Relaxed structures: Fm-3m CaO(100) on F-43m InAs(110)

9 cells of CaO(100) on 4 of InAs(110), with [01-2] along [1-1-1]; the film is strained by +3.7% and −2.2% in the plane and −0.2% along its normal. The learned potential PET-MAD placed the film on the substrate, for up to three pairs of terminations. DFT then relaxed up to 6 Å on each side of the interface, with the rest of the substrate held and the rest of the film rigid, and the same atoms of each slab alone.

The interface (44 As, 72 Ca, 44 In and 72 O atoms), relaxed in r2SCAN+rVV10:
232
Lattice="8.6093 6.0877 0 -8.6093 6.0877 0 0 0 56" pbc="T T F"
As -2.147 1.722 7.381
As 2.158 1.722 7.381
As -2.147 7.81 7.381
As 2.158 7.81 7.381
In 0.003 0.433 8.113
In -4.302 6.521 8.113
In 0.003 6.521 8.113
In 4.307 6.521 8.113
In -2.143 3.034 9.692
In 2.162 3.034 9.692
In -2.143 9.122 9.692
In 2.162 9.122 9.692
As -4.296 4.554 9.815
As 0.009 4.555 9.815
As 4.314 4.554 9.815
As 0.009 10.642 9.815
As -2.148 1.553 11.908
As 2.156 1.553 11.908
As -2.148 7.641 11.908
As 2.156 7.641 11.908
In 0.003 0.021 11.967
In -4.301 6.109 11.967
In 0.003 6.109 11.967
In 4.308 6.109 11.967
In -2.152 3.044 14.084
In 2.152 3.044 14.084
As -4.305 4.566 14.084
As 0 4.566 14.084
As 4.305 4.566 14.084
In -2.152 9.132 14.084
In 2.152 9.132 14.084
As 0 10.653 14.084
In 0 0 16.236
As -2.152 1.522 16.236
As 2.152 1.522 16.236
In -4.305 6.088 16.236
In 0 6.088 16.236
In 4.305 6.088 16.236
As -2.152 7.61 16.236
As 2.152 7.61 16.236
In -2.152 3.044 18.388
In 2.152 3.044 18.388
As -4.305 4.566 18.388
As 0 4.566 18.388
As 4.305 4.566 18.388
In -2.152 9.132 18.388
In 2.152 9.132 18.388
As 0 10.653 18.388
In 0 0 20.541
As -2.152 1.522 20.541
As 2.152 1.522 20.541
In -4.305 6.088 20.541
In 0 6.088 20.541
In 4.305 6.088 20.541
As -2.152 7.61 20.541
As 2.152 7.61 20.541
In -2.152 3.044 22.693
In 2.152 3.044 22.693
As -4.305 4.566 22.693
As 0 4.566 22.693
As 4.305 4.566 22.693
In -2.152 9.132 22.693
In 2.152 9.132 22.693
As 0 10.653 22.693
In 0.022 6.106 24.807
In 4.264 6.099 24.807
As -6.455 7.535 24.772
As -2.149 7.595 24.821
As 6.423 7.602 24.824
In -4.29 6.036 24.915
In 8.578 6.071 24.883
As 2.149 7.679 24.881
As 0.014 4.418 26.86
As 4.275 4.439 26.887
In -2.087 9.141 26.943
In 2.15 2.841 26.972
In -2.221 3.025 26.979
In 2.194 9.269 27.025
As -0.003 10.738 27.132
As -4.268 4.699 27.223
In -0.05 6.408 28.478
In 4.213 6.41 28.539
As 2.078 7.721 29.149
As -2.319 1.717 29.24
As -2.02 7.888 29.24
In -0.166 0.174 29.286
As 2.037 1.787 29.334
In -4.303 6.514 29.324
O -0.39 11.735 31.424
O -4.292 6.238 31.574
Ca -0.004 9.289 31.838
Ca 3.764 2.705 31.941
Ca -3.826 3.853 31.92
Ca -6.683 5.982 31.947
Ca -0.992 2.038 31.995
Ca 0.947 4.635 32.002
O 3.346 4.987 32.035
Ca 5.679 5.34 31.955
Ca -1.882 6.649 31.984
Ca 2.835 7.353 32.024
O -1.447 4.314 32.071
O 0.433 6.978 32.1
O -2.469 9.117 32.124
O 2.369 9.754 32.085
O 1.356 2.29 32.192
O 5.204 7.659 32.17
O -3.849 4.007 34.334
O 5.764 5.333 34.344
O -6.715 5.992 34.323
O -4.804 8.668 34.338
Ca -2.412 9.049 34.346
O -0.029 9.422 34.319
Ca 2.362 9.714 34.345
O -0.981 1.898 34.361
Ca 1.415 2.28 34.389
Ca -1.461 4.313 34.365
O 0.941 4.658 34.374
Ca 3.327 4.987 34.363
Ca -4.32 6.329 34.377
O -1.975 6.665 34.351
Ca 0.455 7.019 34.371
O 2.834 7.342 34.39
Ca 5.237 7.686 34.391
Ca -0.492 11.738 34.398
Ca -0.979 1.939 36.742
O 1.412 2.278 36.742
Ca -3.849 3.969 36.742
O -1.457 4.307 36.742
Ca 0.934 4.645 36.742
O 3.326 4.983 36.742
Ca 5.717 5.321 36.742
Ca -6.718 5.998 36.742
O -4.327 6.336 36.742
Ca -1.936 6.674 36.742
O 0.456 7.013 36.742
Ca 2.847 7.351 36.742
O 5.239 7.689 36.742
Ca -4.805 8.704 36.742
O -2.414 9.042 36.742
Ca -0.022 9.38 36.742
O 2.369 9.718 36.742
O -0.501 11.747 36.742
O -0.979 1.939 39.133
Ca 1.412 2.278 39.133
O -3.849 3.969 39.133
Ca -1.457 4.307 39.133
O 0.934 4.645 39.133
Ca 3.326 4.983 39.133
O 5.717 5.321 39.133
O -6.718 5.998 39.133
Ca -4.327 6.336 39.133
O -1.936 6.674 39.133
Ca 0.456 7.013 39.133
O 2.847 7.351 39.133
Ca 5.239 7.689 39.133
O -4.805 8.704 39.133
Ca -2.414 9.042 39.133
O -0.022 9.38 39.133
Ca 2.369 9.718 39.133
Ca -0.501 11.747 39.133
Ca -0.979 1.939 41.524
O 1.412 2.278 41.524
Ca -3.849 3.969 41.524
O -1.457 4.307 41.524
Ca 0.934 4.645 41.524
O 3.326 4.983 41.524
Ca 5.717 5.321 41.524
Ca -6.718 5.998 41.524
O -4.327 6.336 41.524
Ca -1.936 6.674 41.524
O 0.456 7.013 41.524
Ca 2.847 7.351 41.524
O 5.239 7.689 41.524
Ca -4.805 8.704 41.524
O -2.414 9.042 41.524
Ca -0.022 9.38 41.524
O 2.369 9.718 41.524
O -0.501 11.747 41.524
O -0.979 1.939 43.916
Ca 1.412 2.278 43.916
O -3.849 3.969 43.916
Ca -1.457 4.307 43.916
O 0.934 4.645 43.916
Ca 3.326 4.983 43.916
O 5.717 5.321 43.916
O -6.718 5.998 43.916
Ca -4.327 6.336 43.916
O -1.936 6.674 43.916
Ca 0.456 7.013 43.916
O 2.847 7.351 43.916
Ca 5.239 7.689 43.916
O -4.805 8.704 43.916
Ca -2.414 9.042 43.916
O -0.022 9.38 43.916
Ca 2.369 9.718 43.916
Ca -0.501 11.747 43.916
Ca -0.977 1.941 46.297
O 1.412 2.277 46.288
Ca -3.847 3.97 46.297
O -1.458 4.307 46.288
Ca 0.936 4.646 46.297
O 3.325 4.983 46.288
Ca 5.719 5.323 46.297
Ca -6.717 5.999 46.297
O -4.328 6.336 46.288
Ca -1.934 6.675 46.297
O 0.455 7.012 46.288
Ca 2.849 7.352 46.297
O 5.238 7.689 46.288
Ca -4.804 8.705 46.297
O -2.414 9.042 46.288
Ca -0.021 9.381 46.297
O 2.368 9.718 46.288
O -0.501 11.747 46.288
O -0.979 1.937 48.62
Ca 1.414 2.277 48.649
O -3.848 3.966 48.62
Ca -1.456 4.306 48.649
O 0.935 4.642 48.62
Ca 3.327 4.983 48.649
O 5.718 5.319 48.62
O -6.718 5.995 48.62
Ca -4.326 6.335 48.649
O -1.935 6.672 48.62
Ca 0.457 7.012 48.649
O 2.848 7.348 48.62
Ca 5.24 7.688 48.649
O -4.805 8.701 48.62
Ca -2.413 9.041 48.649
O -0.022 9.377 48.62
Ca 2.37 9.717 48.649
Ca -0.499 11.747 48.649

The strained slab of Fm-3m CaO(100) alone (72 Ca and 72 O atoms), relaxed in r2SCAN+rVV10:
144
Lattice="8.6093 6.0877 0 -8.6093 6.0877 0 0 0 30.24" pbc="T T F"
Ca -0.978 1.94 6.81
O 1.413 2.278 6.83
Ca -3.847 3.97 6.81
O -1.456 4.307 6.83
Ca 0.935 4.646 6.81
O 3.326 4.984 6.83
Ca 5.718 5.322 6.81
Ca -6.717 5.999 6.81
O -4.326 6.337 6.83
Ca -1.934 6.675 6.81
O 0.457 7.013 6.83
Ca 2.849 7.352 6.81
O 5.24 7.69 6.83
Ca -4.804 8.705 6.81
O -2.413 9.042 6.83
Ca -0.021 9.381 6.81
O 2.37 9.719 6.83
O -0.5 11.748 6.83
O -0.978 1.94 9.147
O -3.848 3.97 9.147
O 0.935 4.646 9.147
O 5.718 5.322 9.147
O -6.718 5.999 9.147
O -1.935 6.675 9.147
O 2.848 7.352 9.147
O -4.805 8.704 9.147
O -0.022 9.381 9.147
Ca 1.413 2.279 9.157
Ca -1.457 4.308 9.157
Ca 3.326 4.984 9.157
Ca -4.326 6.337 9.157
Ca 0.457 7.014 9.157
Ca 5.24 7.69 9.157
Ca -2.413 9.043 9.157
Ca 2.37 9.719 9.157
Ca -0.5 11.749 9.157
Ca -0.978 1.941 11.534
O 1.413 2.279 11.534
Ca -3.848 3.97 11.534
O -1.457 4.308 11.534
Ca 0.935 4.646 11.534
O 3.326 4.985 11.534
Ca 5.718 5.323 11.534
Ca -6.718 5.999 11.534
O -4.326 6.338 11.534
Ca -1.935 6.676 11.534
O 0.457 7.014 11.534
Ca 2.848 7.352 11.534
O 5.24 7.69 11.534
Ca -4.805 8.705 11.534
O -2.413 9.043 11.534
Ca -0.022 9.381 11.534
O 2.37 9.72 11.534
O -0.5 11.749 11.534
O -0.978 1.941 13.926
Ca 1.413 2.279 13.926
O -3.848 3.97 13.926
Ca -1.457 4.308 13.926
O 0.935 4.646 13.926
Ca 3.326 4.985 13.926
O 5.718 5.323 13.926
O -6.718 5.999 13.926
Ca -4.326 6.338 13.926
O -1.935 6.676 13.926
Ca 0.457 7.014 13.926
O 2.848 7.352 13.926
Ca 5.24 7.69 13.926
O -4.805 8.705 13.926
Ca -2.413 9.043 13.926
O -0.022 9.381 13.926
Ca 2.37 9.72 13.926
Ca -0.5 11.749 13.926
Ca -0.978 1.941 16.317
O 1.413 2.279 16.317
Ca -3.848 3.97 16.317
O -1.457 4.308 16.317
Ca 0.935 4.646 16.317
O 3.326 4.985 16.317
Ca 5.718 5.323 16.317
Ca -6.718 5.999 16.317
O -4.326 6.338 16.317
Ca -1.935 6.676 16.317
O 0.457 7.014 16.317
Ca 2.848 7.352 16.317
O 5.24 7.69 16.317
Ca -4.805 8.705 16.317
O -2.413 9.043 16.317
Ca -0.022 9.381 16.317
O 2.37 9.72 16.317
O -0.5 11.749 16.317
O -0.978 1.941 18.709
Ca 1.413 2.279 18.709
O -3.848 3.97 18.709
Ca -1.457 4.308 18.709
O 0.935 4.646 18.709
Ca 3.326 4.985 18.709
O 5.718 5.323 18.709
O -6.718 5.999 18.709
Ca -4.326 6.338 18.709
O -1.935 6.676 18.709
Ca 0.457 7.014 18.709
O 2.848 7.352 18.709
Ca 5.24 7.69 18.709
O -4.805 8.705 18.709
Ca -2.413 9.043 18.709
O -0.022 9.381 18.709
Ca 2.37 9.72 18.709
Ca -0.5 11.749 18.709
Ca -0.977 1.942 21.09
O 1.413 2.279 21.081
Ca -3.846 3.971 21.09
O -1.457 4.308 21.081
Ca 0.937 4.648 21.09
O 3.326 4.985 21.081
Ca 5.72 5.324 21.09
Ca -6.716 6 21.09
O -4.327 6.337 21.081
Ca -1.933 6.677 21.09
O 0.456 7.014 21.081
Ca 2.85 7.353 21.09
O 5.239 7.69 21.081
Ca -4.803 8.706 21.09
O -2.414 9.043 21.081
Ca -0.02 9.383 21.09
O 2.369 9.72 21.081
O -0.5 11.749 21.081
O -0.978 1.938 23.413
Ca 1.415 2.278 23.442
O -3.848 3.967 23.413
Ca -1.455 4.308 23.442
O 0.935 4.644 23.413
Ca 3.328 4.984 23.442
O 5.718 5.32 23.413
O -6.717 5.997 23.413
Ca -4.325 6.337 23.442
O -1.934 6.673 23.413
Ca 0.458 7.013 23.442
O 2.849 7.349 23.413
Ca 5.241 7.69 23.442
O -4.804 8.702 23.413
Ca -2.412 9.043 23.442
O -0.021 9.379 23.413
Ca 2.371 9.719 23.442
Ca -0.499 11.748 23.442
